Relaxed structures from a DFT study of S substituting for Si at the metastable form of the coincidence interface of C54 TiSi2(001) with N-terminated TiN(111)

They can include metastable forms and reference structures, such as a clean host or a free molecule. Learned potentials proposed many of the starting structures, and made any amorphous part.

A periodic cell (N76SSi79Ti97), relaxed in r2SCAN with the first 59 atoms held:
253
Lattice="11.873 4.1324 0 2.3153 12.3972 0 0.2345 0.0124 21.0248" pbc="T T T"
Ti 6.356 7.856 17.347
Ti 3.435 8.077 17.347
Ti 5.11 10.427 17.323
Ti 6.681 12.847 17.29
Ti 1.513 0.639 17.364
Ti 5.979 2.877 17.383
Ti 3.102 3.053 17.412
Ti 10.534 5.026 17.408
Ti 7.616 5.262 17.356
Ti 4.733 5.464 17.391
Ti 12.098 7.407 17.391
Ti 9.21 7.651 17.359
Ti 10.799 10.035 17.421
Ti 7.928 10.238 17.39
Ti 2.23 10.663 17.45
Ti 9.538 12.677 17.424
Ti 11.206 15.053 17.409
Ti 1.791 5.681 17.458
Ti 12.423 12.433 17.457
N 4.486 2.087 18.432
N 7.726 6.929 18.438
N 1.609 2.26 18.488
N 6.113 4.529 18.548
N 10.602 6.675 18.456
N 1.984 7.333 18.47
N 6.452 9.472 18.51
N 5.291 12.108 18.544
N 3.703 9.65 18.623
N 10.833 11.763 18.592
N 7.948 11.984 18.611
N 9.711 14.342 18.601
N 14.264 16.41 18.648
N 9.004 4.4 18.669
N 12.093 9.033 18.698
N 9.258 9.31 18.657
N 12.606 14.183 18.709
N 4.814 7.095 19.03
N 3.217 4.712 19.062
Si 6.618 12.36 19.894
Si 4.128 8.533 19.989
Ti 9.077 11.016 20.009
Ti 4.155 11.219 19.973
Si 8.97 5.514 20.142
Si 1.839 1.852 20.22
Ti 4.311 2.91 20.194
Si 4.253 5.746 20.193
Ti 6.744 7.011 20.166
Ti 11.431 7.12 20.215
Si 9.136 8.355 20.225
Si 6.536 9.832 20.239
Si 9.004 14.188 20.235
Ti 11.276 15.274 20.156
Si 6.627 4.293 20.251
Si 11.645 4.557 20.297
Si 11.561 9.672 20.328
Si 11.361 12.067 20.288
Si 13.204 13.62 20.29
Si 1.997 4.238 20.426
Ti 1.834 7.019 20.368
Ti 2.793 9.051 1.217
Si 7.553 11.789 1.218
Ti 5.243 13.236 1.186
Ti 9.936 13.186 1.244
Ti 9.984 4.937 1.298
Ti 5.229 4.986 1.296
Si 5.196 7.698 1.312
Ti 7.583 9.055 1.252
Si 5.211 10.561 1.28
Si 2.769 11.766 1.288
Si 5.268 2.223 1.375
Si 0.551 2.257 1.425
Si 7.562 3.534 1.362
Si 2.889 3.575 1.407
Si 2.918 6.329 1.38
Si 7.682 6.36 1.374
Si 9.947 7.64 1.409
Si 9.974 10.419 1.351
Si 12.343 14.663 1.352
Ti 12.398 9.076 1.462
Si 12.277 11.757 1.509
Si 5.256 3.55 3.431
Ti 5.223 9.102 3.404
Si 2.869 10.466 3.442
Si 7.633 10.477 3.397
Si 5.154 11.835 3.38
Ti 7.58 13.183 3.427
Ti 0.488 0.79 3.462
Si 2.903 2.164 3.453
Si 9.964 3.552 3.511
Ti 7.629 4.937 3.498
Ti 2.854 4.962 3.503
Si 10.034 6.321 3.511
Si 5.282 6.378 3.47
Si 2.817 7.704 3.479
Si 7.598 7.68 3.47
Si 12.32 7.654 3.541
Ti 9.992 9.066 3.514
Si 9.919 11.804 3.45
Ti 12.335 13.229 3.507
Si 10.006 14.586 3.455
Si 12.387 10.482 3.561
Si 4.138 4.209 5.491
Si 6.444 8.412 5.544
Si 3.993 9.751 5.534
Ti 6.394 11.187 5.525
Si 4.073 12.576 5.545
Si 4.076 1.49 5.595
Ti 1.731 2.909 5.617
Ti 6.448 2.881 5.584
Si 8.861 4.235 5.631
Si 1.57 5.575 5.643
Si 6.397 5.57 5.612
Si 8.73 9.778 5.579
Ti 11.118 11.147 5.629
Si 8.81 12.583 5.627
Si 11.213 5.609 5.677
Ti 4.039 7.01 5.678
Ti 8.805 6.995 5.663
Si 1.702 8.389 5.655
Si 11.178 8.416 5.696
Si 11.092 13.84 5.661
Ti 13.541 15.25 5.659
Si 6.405 9.79 7.593
Ti 4.105 11.153 7.637
Si 1.798 1.507 7.653
Ti 4.067 3.013 7.696
S 3.96 5.659 7.739
Ti 6.299 7.001 7.686
Si 8.496 8.442 7.704
Si 11.353 4.249 7.821
Si 8.872 5.489 7.822
Ti 1.765 6.913 7.766
Ti 11.144 7.035 7.827
Si 4.148 8.549 7.808
Si 11.36 9.801 7.788
Ti 8.725 11.108 7.767
Si 11.117 12.513 7.802
Si 6.46 12.571 7.784
Si 8.72 13.901 7.814
Ti 11.15 15.246 7.807
Si 1.573 4.182 7.904
Si 6.603 4.219 7.854
Si 13.401 13.813 7.854
Si 7.92 6.84 9.531
Si 9.708 9.302 9.454
Si 3.202 9.84 9.548
Si 5.847 11.016 9.698
Si 5.595 8.114 9.824
Ti 4.984 5.435 9.873
Ti 3.73 12.829 9.867
Ti 6.012 2.831 10.049
Ti 10.398 5.04 10.031
Si 9.426 11.87 10.014
Ti 12.454 12.523 10.016
Si 3.198 3.091 10.071
Si 1.733 5.762 10.129
Si 12.064 7.408 10.154
Si 11.19 15.073 10.292
N 6.222 9.518 10.768
N 1.661 2.426 10.915
N 3.158 4.762 10.901
N 4.423 2.223 11.146
N 4.881 7.126 11.11
N 12.336 8.994 11.056
N 10.86 11.767 11.087
N 5.213 12.07 11.072
N 11.837 4.121 11.157
N 8.998 4.223 11.235
N 6.117 4.5 11.172
N 10.745 6.711 11.199
N 7.786 6.916 11.229
N 1.876 7.25 11.161
N 9.409 9.282 11.18
N 3.473 9.691 11.244
N 8.163 11.927 11.227
N 12.447 14.134 11.225
N 9.752 14.368 11.19
Ti 3.053 1.355 12.349
Ti 7.876 8.601 12.312
Ti 6.606 11.204 12.318
Ti 7.471 3.656 12.441
Ti 9.16 5.973 12.382
Ti 6.253 6.157 12.374
Ti 3.317 6.446 12.358
Ti 10.716 8.349 12.413
Ti 4.916 8.798 12.384
Ti 2.014 8.983 12.386
Ti 12.24 10.76 12.426
Ti 3.655 11.396 12.352
Ti 8.167 13.592 12.355
Ti 12.761 15.743 12.443
Ti 4.606 3.839 12.472
Ti 1.758 4.026 12.502
Ti 12.029 5.723 12.473
Ti 9.479 10.953 12.455
Ti 10.986 13.375 12.495
N 1.526 0.66 13.628
N 5.989 2.865 13.645
N 3.111 3.053 13.644
N 4.72 5.491 13.632
N 1.836 5.685 13.643
N 9.219 7.648 13.617
N 6.341 7.862 13.586
N 3.433 8.059 13.624
N 7.937 10.232 13.604
N 5.071 10.447 13.584
N 6.691 12.849 13.605
N 10.523 5.031 13.656
N 7.638 5.268 13.663
N 12.127 7.429 13.653
N 10.829 10.012 13.688
N 2.201 10.647 13.663
N 12.417 12.401 13.668
N 9.547 12.644 13.684
N 11.198 15.041 13.697
Ti 7.71 6.919 14.843
Ti 8.062 11.905 14.834
Ti 5.174 12.101 14.822
Ti 4.481 2.161 14.864
Ti 1.625 2.351 14.892
Ti 9.018 4.303 14.899
Ti 6.109 4.531 14.926
Ti 3.239 4.745 14.91
Ti 10.632 6.702 14.896
Ti 4.843 7.107 14.855
Ti 1.954 7.303 14.923
Ti 12.22 9.086 14.91
Ti 9.329 9.316 14.872
Ti 6.45 9.509 14.863
Ti 3.572 9.719 14.872
Ti 12.577 14.062 14.931
Ti 9.687 14.319 14.92
Ti 14.196 16.462 14.922
Ti 10.952 11.687 14.963
N 2.994 1.403 16.1
N 7.508 3.582 16.143
N 12.007 5.739 16.135
N 9.124 5.976 16.132
N 6.211 6.185 16.133
N 10.719 8.385 16.143
N 7.824 8.579 16.102
N 4.96 8.769 16.089
N 6.574 11.171 16.068
N 3.707 11.372 16.138
N 8.182 13.594 16.105
N 4.599 3.81 16.151
N 1.735 4.019 16.158
N 3.335 6.39 16.169
N 2.071 8.992 16.165
N 12.326 10.75 16.196
N 9.423 10.985 16.169
N 11.057 13.376 16.177
N 12.711 15.739 16.169

A periodic cell (N76SSi79Ti97), relaxed in r2SCAN with the first 59 atoms held:
253
Lattice="11.873 4.1324 0 2.3153 12.3972 0 0.2345 0.0124 21.0248" pbc="T T T"
Ti 6.356 7.856 17.347
Ti 3.435 8.077 17.347
Ti 5.11 10.427 17.323
Ti 6.681 12.847 17.29
Ti 1.513 0.639 17.364
Ti 5.979 2.877 17.383
Ti 3.102 3.053 17.412
Ti 10.534 5.026 17.408
Ti 7.616 5.262 17.356
Ti 4.733 5.464 17.391
Ti 12.098 7.407 17.391
Ti 9.21 7.651 17.359
Ti 10.799 10.035 17.421
Ti 7.928 10.238 17.39
Ti 2.23 10.663 17.45
Ti 9.538 12.677 17.424
Ti 11.206 15.053 17.409
Ti 1.791 5.681 17.458
Ti 12.423 12.433 17.457
N 4.486 2.087 18.432
N 7.726 6.929 18.438
N 1.609 2.26 18.488
N 6.113 4.529 18.548
N 10.602 6.675 18.456
N 1.984 7.333 18.47
N 6.452 9.472 18.51
N 5.291 12.108 18.544
N 3.703 9.65 18.623
N 10.833 11.763 18.592
N 7.948 11.984 18.611
N 9.711 14.342 18.601
N 14.264 16.41 18.648
N 9.004 4.4 18.669
N 12.093 9.033 18.698
N 9.258 9.31 18.657
N 12.606 14.183 18.709
N 4.814 7.095 19.03
N 3.217 4.712 19.062
Si 6.618 12.36 19.894
Si 4.128 8.533 19.989
Ti 9.077 11.016 20.009
Ti 4.155 11.219 19.973
Si 8.97 5.514 20.142
Si 1.839 1.852 20.22
Ti 4.311 2.91 20.194
Si 4.253 5.746 20.193
Ti 6.744 7.011 20.166
Ti 11.431 7.12 20.215
Si 9.136 8.355 20.225
Si 6.536 9.832 20.239
Si 9.004 14.188 20.235
Ti 11.276 15.274 20.156
Si 6.627 4.293 20.251
Si 11.645 4.557 20.297
Si 11.561 9.672 20.328
Si 11.361 12.067 20.288
Si 13.204 13.62 20.29
Si 1.997 4.238 20.426
Ti 1.834 7.019 20.368
Ti 2.789 9.058 1.208
Ti 7.579 9.054 1.247
Si 7.55 11.791 1.213
Ti 5.242 13.241 1.186
Ti 9.932 13.192 1.246
Ti 9.977 4.939 1.298
Ti 5.226 4.979 1.306
Si 5.191 7.699 1.303
Si 9.969 10.406 1.338
Si 5.204 10.564 1.274
Si 2.759 11.767 1.289
Si 5.267 2.246 1.384
Si 0.545 2.261 1.426
Si 7.554 3.537 1.371
Si 2.884 3.583 1.406
Si 2.912 6.328 1.38
Si 7.675 6.355 1.373
Si 9.942 7.64 1.407
Si 12.338 14.665 1.356
Ti 12.391 9.08 1.46
Si 12.279 11.756 1.512
Si 2.873 2.181 3.446
Ti 5.202 9.105 3.394
Si 2.855 10.47 3.443
Si 7.615 10.476 3.388
Si 5.132 11.838 3.376
Si 9.931 11.799 3.425
Ti 7.552 13.192 3.407
Ti 0.465 0.792 3.464
Si 5.215 3.551 3.486
Si 9.933 3.56 3.514
Ti 7.61 4.944 3.505
Ti 2.849 4.965 3.51
Si 10.013 6.326 3.509
Si 5.269 6.376 3.457
Si 2.787 7.718 3.457
Si 7.588 7.681 3.462
Si 12.303 7.662 3.537
Ti 9.976 9.069 3.509
Ti 12.305 13.236 3.514
Si 9.973 14.598 3.478
Si 12.378 10.472 3.57
Si 6.431 8.43 5.523
Si 3.979 9.736 5.542
Ti 6.376 11.189 5.52
Si 8.806 12.501 5.492
Si 4.047 12.567 5.549
Si 3.996 1.485 5.551
Ti 1.687 2.906 5.612
Si 8.822 4.232 5.644
Si 4.088 4.275 5.599
Si 6.356 5.602 5.624
Ti 4.023 7.042 5.594
Si 8.72 9.794 5.583
Ti 11.108 11.146 5.634
Ti 13.518 15.271 5.648
Ti 6.417 2.856 5.677
Si 1.629 5.599 5.669
Si 11.169 5.611 5.669
Ti 8.79 7.006 5.661
Si 1.686 8.422 5.659
Si 11.167 8.419 5.683
Si 11.069 13.83 5.668
Si 1.738 1.508 7.637
Si 6.364 9.776 7.596
Ti 4.03 11.12 7.636
Ti 4.091 2.899 7.707
Si 3.918 5.591 7.655
Ti 6.348 7.064 7.684
Si 8.493 8.49 7.68
Si 11.334 4.266 7.819
Si 8.852 5.499 7.826
Ti 1.681 6.974 7.783
Ti 11.151 7.046 7.817
Si 4.104 8.399 7.808
Si 11.369 9.761 7.786
Ti 8.671 11.202 7.763
Si 11.204 12.435 7.814
Si 6.279 12.537 7.756
Ti 11.019 15.236 7.808
Si 1.651 4.216 7.92
Si 6.485 4.449 7.877
Si 13.355 13.887 7.854
S 8.667 14.041 7.879
Si 9.7 9.303 9.447
Si 7.983 6.894 9.535
Si 3.185 9.727 9.523
Si 5.83 11 9.681
Si 5.642 8.107 9.824
Ti 4.964 5.458 9.908
Ti 3.738 12.827 9.86
Ti 6.047 2.863 10.035
Ti 10.406 5.056 10.039
Si 9.478 11.814 10.037
Ti 12.448 12.512 10.038
Si 3.209 3.087 10.066
Si 1.782 5.768 10.107
Si 12.094 7.424 10.149
Si 11.196 15.075 10.292
N 6.233 9.52 10.773
N 1.674 2.42 10.913
N 3.171 4.746 10.91
N 4.447 2.221 11.139
N 4.901 7.132 11.112
N 12.359 9.001 11.057
N 10.889 11.737 11.124
N 5.217 12.061 11.058
N 11.847 4.124 11.153
N 9.009 4.224 11.233
N 6.125 4.495 11.179
N 10.758 6.718 11.191
N 7.794 6.917 11.231
N 1.888 7.246 11.173
N 9.412 9.284 11.179
N 3.476 9.683 11.231
N 8.186 11.922 11.225
N 12.451 14.137 11.222
N 9.759 14.359 11.186
Ti 3.064 1.352 12.34
Ti 7.881 8.601 12.318
Ti 6.613 11.201 12.308
Ti 3.66 11.39 12.341
Ti 8.175 13.593 12.338
Ti 7.484 3.651 12.442
Ti 9.167 5.973 12.385
Ti 6.264 6.153 12.382
Ti 3.327 6.446 12.366
Ti 10.724 8.346 12.407
Ti 4.918 8.795 12.376
Ti 2.023 8.981 12.386
Ti 12.258 10.744 12.433
Ti 12.771 15.746 12.441
Ti 4.618 3.831 12.472
Ti 1.764 4.024 12.504
Ti 12.035 5.724 12.471
Ti 9.482 10.946 12.474
Ti 10.993 13.374 12.497
N 1.534 0.659 13.62
N 5.996 2.861 13.643
N 3.118 3.05 13.64
N 4.727 5.487 13.635
N 1.845 5.68 13.648
N 9.226 7.649 13.619
N 6.346 7.861 13.588
N 3.439 8.059 13.627
N 7.939 10.23 13.607
N 5.076 10.447 13.579
N 6.699 12.847 13.599
N 10.529 5.03 13.656
N 7.646 5.265 13.664
N 12.132 7.428 13.653
N 10.836 10.009 13.692
N 2.207 10.645 13.66
N 12.422 12.399 13.668
N 9.552 12.643 13.687
N 11.204 15.039 13.697
Ti 7.716 6.917 14.847
Ti 8.064 11.903 14.835
Ti 5.178 12.1 14.82
Ti 4.487 2.156 14.862
Ti 1.631 2.349 14.889
Ti 9.024 4.302 14.899
Ti 6.114 4.529 14.926
Ti 3.243 4.743 14.911
Ti 10.637 6.701 14.895
Ti 4.848 7.106 14.857
Ti 1.959 7.303 14.924
Ti 12.223 9.083 14.913
Ti 9.334 9.313 14.877
Ti 6.455 9.509 14.861
Ti 3.577 9.719 14.87
Ti 12.582 14.062 14.932
Ti 9.69 14.317 14.919
Ti 14.202 16.46 14.919
Ti 10.958 11.686 14.968
N 2.997 1.402 16.099
N 7.511 3.58 16.143
N 12.01 5.738 16.134
N 9.128 5.974 16.133
N 6.213 6.184 16.133
N 10.721 8.383 16.145
N 7.825 8.578 16.103
N 4.962 8.768 16.089
N 6.576 11.171 16.067
N 3.71 11.371 16.137
N 8.184 13.593 16.106
N 4.602 3.808 16.15
N 1.738 4.017 16.159
N 3.337 6.388 16.169
N 2.073 8.992 16.164
N 12.329 10.748 16.198
N 9.425 10.985 16.17
N 11.06 13.376 16.178
N 12.714 15.739 16.17

A periodic cell (N76SSi79Ti97), relaxed in r2SCAN with the first 59 atoms held:
253
Lattice="11.873 4.1324 0 2.3153 12.3972 0 0.2345 0.0124 21.0248" pbc="T T T"
Ti 6.356 7.856 17.347
Ti 3.435 8.077 17.347
Ti 5.11 10.427 17.323
Ti 6.681 12.847 17.29
Ti 1.513 0.639 17.364
Ti 5.979 2.877 17.383
Ti 3.102 3.053 17.412
Ti 10.534 5.026 17.408
Ti 7.616 5.262 17.356
Ti 4.733 5.464 17.391
Ti 12.098 7.407 17.391
Ti 9.21 7.651 17.359
Ti 10.799 10.035 17.421
Ti 7.928 10.238 17.39
Ti 2.23 10.663 17.45
Ti 9.538 12.677 17.424
Ti 11.206 15.053 17.409
Ti 1.791 5.681 17.458
Ti 12.423 12.433 17.457
N 4.486 2.087 18.432
N 7.726 6.929 18.438
N 1.609 2.26 18.488
N 6.113 4.529 18.548
N 10.602 6.675 18.456
N 1.984 7.333 18.47
N 6.452 9.472 18.51
N 5.291 12.108 18.544
N 3.703 9.65 18.623
N 10.833 11.763 18.592
N 7.948 11.984 18.611
N 9.711 14.342 18.601
N 14.264 16.41 18.648
N 9.004 4.4 18.669
N 12.093 9.033 18.698
N 9.258 9.31 18.657
N 12.606 14.183 18.709
N 4.814 7.095 19.03
N 3.217 4.712 19.062
Si 6.618 12.36 19.894
Si 4.128 8.533 19.989
Ti 9.077 11.016 20.009
Ti 4.155 11.219 19.973
Si 8.97 5.514 20.142
Si 1.839 1.852 20.22
Ti 4.311 2.91 20.194
Si 4.253 5.746 20.193
Ti 6.744 7.011 20.166
Ti 11.431 7.12 20.215
Si 9.136 8.355 20.225
Si 6.536 9.832 20.239
Si 9.004 14.188 20.235
Ti 11.276 15.274 20.156
Si 6.627 4.293 20.251
Si 11.645 4.557 20.297
Si 11.561 9.672 20.328
Si 11.361 12.067 20.288
Si 13.204 13.62 20.29
Si 1.997 4.238 20.426
Ti 1.834 7.019 20.368
Ti 2.792 9.059 1.209
Ti 7.586 9.063 1.247
Si 7.555 11.801 1.219
Ti 5.247 13.243 1.19
Ti 9.981 4.94 1.297
Ti 5.228 4.98 1.297
Si 5.195 7.721 1.289
Si 9.974 10.428 1.348
Si 5.211 10.572 1.278
Si 2.765 11.77 1.292
Ti 9.937 13.196 1.256
Si 5.274 2.243 1.394
Si 0.552 2.26 1.426
Si 7.557 3.531 1.369
Si 2.885 3.576 1.411
Si 2.914 6.328 1.376
Si 7.676 6.365 1.371
Si 9.947 7.644 1.404
Si 12.344 14.665 1.354
Ti 12.396 9.08 1.461
Si 12.28 11.758 1.515
Si 5.243 6.39 3.414
Ti 5.214 9.112 3.399
Si 2.868 10.473 3.445
Si 7.63 10.486 3.389
Si 5.149 11.844 3.383
Ti 7.575 13.189 3.435
Ti 0.485 0.795 3.467
Si 2.912 2.173 3.46
Si 5.23 3.555 3.491
Si 9.954 3.552 3.51
Ti 7.637 4.939 3.484
Ti 2.861 4.965 3.51
Si 10.036 6.329 3.504
Si 2.795 7.721 3.457
Si 7.601 7.695 3.464
Si 12.324 7.66 3.54
Ti 9.992 9.069 3.503
Si 9.917 11.809 3.455
Ti 12.314 13.239 3.515
Si 9.984 14.608 3.495
Si 12.387 10.475 3.568
Si 6.356 5.709 5.47
Si 6.437 8.428 5.545
Si 3.983 9.739 5.548
Ti 6.387 11.174 5.521
Si 4.078 1.503 5.598
Ti 1.716 2.904 5.618
Si 4.101 4.323 5.597
Si 8.881 4.263 5.638
Ti 4.036 7.053 5.595
Si 8.736 9.777 5.554
Ti 11.125 11.156 5.636
Si 4.071 12.567 5.551
Si 8.803 12.578 5.626
Ti 6.435 2.928 5.706
Si 1.636 5.599 5.665
Si 11.195 5.604 5.672
Ti 8.8 6.998 5.653
Si 1.7 8.43 5.654
Si 11.173 8.412 5.684
Si 11.081 13.861 5.688
Ti 13.536 15.274 5.657
Si 1.811 1.505 7.646
Si 6.385 9.784 7.601
Ti 4.09 11.126 7.642
Ti 4.133 2.959 7.721
Si 3.823 5.637 7.683
Ti 6.351 6.935 7.686
Si 8.472 8.459 7.68
Ti 8.734 11.071 7.749
Si 11.39 4.262 7.83
Si 8.994 5.553 7.804
Ti 1.639 6.985 7.767
Ti 11.212 7.028 7.816
Si 4.119 8.376 7.821
Si 11.342 9.746 7.779
Si 6.439 12.526 7.779
Si 11.129 12.498 7.804
Ti 11.03 15.287 7.818
Si 1.663 4.219 7.914
Si 8.693 13.689 7.906
Si 13.358 13.878 7.864
S 6.426 4.207 7.975
Si 8.03 6.886 9.53
Si 9.676 9.311 9.458
Si 3.21 9.75 9.517
Si 5.794 10.979 9.699
Si 5.643 8.069 9.802
Ti 4.962 5.447 9.91
Ti 3.723 12.836 9.866
Ti 6.035 2.838 10.037
Ti 10.392 5.045 10.03
Si 9.403 11.878 10.002
Ti 12.432 12.505 10.034
Si 3.215 3.097 10.069
Si 1.762 5.776 10.096
Si 12.093 7.422 10.156
Si 11.19 15.064 10.3
N 6.217 9.499 10.752
N 1.675 2.423 10.917
N 3.163 4.757 10.911
N 4.441 2.22 11.146
N 4.892 7.118 11.105
N 12.352 9.003 11.057
N 10.845 11.767 11.083
N 5.204 12.057 11.066
N 11.838 4.122 11.157
N 9.004 4.22 11.239
N 6.128 4.497 11.168
N 10.757 6.715 11.192
N 7.794 6.919 11.227
N 1.876 7.251 11.164
N 9.407 9.281 11.183
N 3.466 9.682 11.226
N 8.156 11.922 11.227
N 12.446 14.132 11.22
N 9.755 14.367 11.214
Ti 3.053 1.352 12.341
Ti 7.878 8.596 12.321
Ti 6.605 11.204 12.316
Ti 3.654 11.387 12.346
Ti 7.471 3.655 12.44
Ti 9.164 5.972 12.381
Ti 6.263 6.156 12.378
Ti 3.316 6.446 12.359
Ti 10.721 8.346 12.408
Ti 4.915 8.789 12.367
Ti 2.016 8.98 12.386
Ti 12.242 10.749 12.42
Ti 8.168 13.592 12.352
Ti 12.764 15.742 12.446
Ti 4.616 3.834 12.475
Ti 1.761 4.028 12.503
Ti 12.029 5.723 12.472
Ti 9.48 10.952 12.451
Ti 10.988 13.371 12.501
N 1.529 0.658 13.623
N 5.992 2.863 13.647
N 3.114 3.051 13.64
N 4.723 5.489 13.631
N 1.838 5.683 13.644
N 9.223 7.648 13.618
N 6.342 7.861 13.584
N 3.435 8.058 13.623
N 7.938 10.232 13.604
N 5.072 10.443 13.578
N 6.692 12.846 13.602
N 10.525 5.031 13.657
N 7.644 5.267 13.666
N 12.13 7.428 13.652
N 10.829 10.011 13.687
N 2.202 10.644 13.66
N 12.418 12.398 13.667
N 9.547 12.642 13.685
N 11.2 15.04 13.7
Ti 7.713 6.92 14.847
Ti 8.063 11.902 14.835
Ti 5.175 12.1 14.82
Ti 4.483 2.158 14.864
Ti 1.628 2.351 14.89
Ti 9.022 4.304 14.901
Ti 6.111 4.53 14.928
Ti 3.242 4.744 14.911
Ti 10.634 6.703 14.896
Ti 4.846 7.105 14.853
Ti 1.954 7.302 14.921
Ti 12.221 9.085 14.909
Ti 9.331 9.316 14.873
Ti 6.449 9.508 14.861
Ti 3.574 9.718 14.866
Ti 12.582 14.06 14.933
Ti 9.688 14.319 14.919
Ti 14.199 16.46 14.919
Ti 10.954 11.687 14.963
N 2.995 1.401 16.099
N 7.51 3.581 16.144
N 12.009 5.739 16.134
N 9.126 5.975 16.133
N 6.211 6.185 16.133
N 10.72 8.385 16.143
N 7.824 8.58 16.102
N 4.96 8.768 16.088
N 6.574 11.17 16.067
N 3.708 11.37 16.137
N 8.183 13.593 16.106
N 4.601 3.808 16.15
N 1.736 4.018 16.157
N 3.336 6.39 16.168
N 2.072 8.991 16.164
N 12.327 10.749 16.196
N 9.424 10.985 16.169
N 11.059 13.375 16.177
N 12.713 15.738 16.169
